Relaxed structures: P6/mmm HfB2(0001) on P4/mmm MnPt(101)

3 cells of HfB2(0001) on 1 of MnPt(101), with [01-10] along [1-1-1]; the film is strained by +4.2% and −1.8% in the plane and −0.2% along its normal. The learned potential PET-MAD placed the film on the substrate, for up to three pairs of terminations. DFT then relaxed up to 6 Å on each side of the interface, with the rest of the substrate held and the rest of the film rigid, and the same atoms of each slab alone.

The strained slab of P6/mmm HfB2(0001) alone (24 B and 12 Hf atoms), relaxed in r2SCAN+rVV10:
36
Lattice="5.4112 0 0 2.4604 4.8195 0 0 0 25.6" pbc="T T F"
Hf 3.339 0.381 6.862
Hf 5.963 1.987 6.861
Hf 3.175 3.594 6.862
B 1.53 0.388 8.524
B 5.147 0.373 8.524
B 2.36 1.98 8.524
B 4.154 1.995 8.524
B 4.984 3.586 8.524
B 6.778 3.601 8.524
Hf 3.339 0.381 10.258
Hf 5.963 1.987 10.258
Hf 3.176 3.594 10.258
B 1.529 0.39 11.978
B 5.149 0.372 11.977
B 2.361 1.978 11.977
B 4.153 1.996 11.978
B 4.985 3.585 11.977
B 6.777 3.603 11.978
Hf 3.339 0.38 13.711
Hf 5.963 1.987 13.711
Hf 3.176 3.593 13.711
B 1.53 0.388 15.424
B 5.148 0.369 15.423
B 2.361 1.976 15.423
B 4.154 1.995 15.424
B 4.984 3.582 15.423
B 6.777 3.601 15.424
Hf 3.338 0.378 17.166
Hf 5.962 1.985 17.166
Hf 3.175 3.591 17.166
B 1.526 0.396 18.752
B 5.155 0.361 18.754
B 2.368 1.968 18.754
B 4.149 2.002 18.752
B 4.992 3.574 18.754
B 6.773 3.609 18.752

The interface (24 B, 12 Hf, 12 Mn and 12 Pt atoms), relaxed in r2SCAN+rVV10:
60
Lattice="5.4112 0 0 2.4604 4.8195 0 0 0 38.4" pbc="T T F"
Mn 0.495 0.303 6.659
Pt 3.2 0.303 6.659
Pt 1.725 2.713 6.659
Mn 4.431 2.713 6.659
Mn 1.97 1.206 8.893
Pt 4.676 1.206 8.893
Pt 3.2 3.616 8.893
Mn 5.906 3.616 8.893
Mn 3.445 2.11 11.127
Pt 6.151 2.11 11.127
Pt 4.676 4.519 11.127
Mn 7.381 4.519 11.127
Mn 0.981 0.6 13.375
Pt 3.689 0.605 13.353
Pt 2.218 3.008 13.353
Mn 4.923 3.012 13.354
Mn 2.476 1.513 15.578
Pt 5.155 1.511 15.603
Pt 3.693 3.901 15.602
Mn 6.409 3.92 15.557
Pt 2.71 0.001 17.738
Pt 1.237 2.405 17.738
Mn 0.011 0.001 17.799
Mn 3.959 2.42 18.163
B 3.203 0.803 19.8
B 5.805 2.422 19.833
B 2.18 2.473 19.8
B 4.805 4.056 19.832
B 4.992 0.826 19.887
B 3.012 4.057 19.886
Hf 1.382 0.837 21.542
Hf 3.995 2.437 21.508
Hf 6.622 4.045 21.549
B 3.185 0.828 23.249
B 2.194 2.447 23.249
B 5.806 2.432 23.249
B 4.815 4.052 23.25
B 4.979 0.84 23.255
B 3.021 4.039 23.254
Hf 1.376 0.833 24.968
Hf 4 2.439 24.968
Hf 6.624 4.046 24.968
B 3.186 0.824 26.702
B 4.978 0.843 26.702
B 2.19 2.449 26.702
B 5.809 2.431 26.702
B 3.022 4.037 26.702
B 4.814 4.056 26.702
Hf 1.374 0.833 28.424
Hf 3.998 2.44 28.424
Hf 6.622 4.046 28.424
B 3.184 0.82 30.128
B 4.975 0.843 30.128
B 2.187 2.45 30.128
B 5.808 2.427 30.128
B 3.02 4.033 30.128
B 4.811 4.056 30.128
Hf 1.376 0.834 31.831
Hf 4 2.44 31.831
Hf 6.624 4.047 31.831

The strained slab of P6/mmm HfB2(0001) alone (24 B and 12 Hf atoms), relaxed in r2SCAN+rVV10:
36
Lattice="5.4112 0 0 2.4604 4.8195 0 0 0 25.6" pbc="T T F"
B 3.746 1.231 6.791
B 5.52 1.279 6.792
B 6.37 2.837 6.791
B 2.733 2.885 6.792
B 3.583 4.443 6.792
B 5.357 4.492 6.792
Hf 1.927 1.255 8.393
Hf 4.551 2.861 8.393
Hf 7.175 4.468 8.392
B 3.736 1.246 10.158
B 5.53 1.263 10.158
B 2.742 2.87 10.158
B 6.36 2.853 10.158
B 3.573 4.459 10.158
B 5.366 4.476 10.158
Hf 1.927 1.255 11.89
Hf 4.551 2.861 11.89
Hf 7.175 4.468 11.89
B 3.737 1.246 13.623
B 5.529 1.264 13.624
B 2.741 2.871 13.624
B 6.361 2.853 13.623
B 3.573 4.459 13.623
B 5.365 4.477 13.624
Hf 1.926 1.255 15.346
Hf 4.549 2.861 15.346
Hf 7.173 4.468 15.346
B 3.735 1.242 17.05
B 6.359 2.849 17.05
B 3.572 4.455 17.05
B 5.526 1.265 17.05
B 2.739 2.872 17.05
B 5.362 4.478 17.05
Hf 1.927 1.256 18.753
Hf 4.551 2.862 18.753
Hf 7.175 4.469 18.753
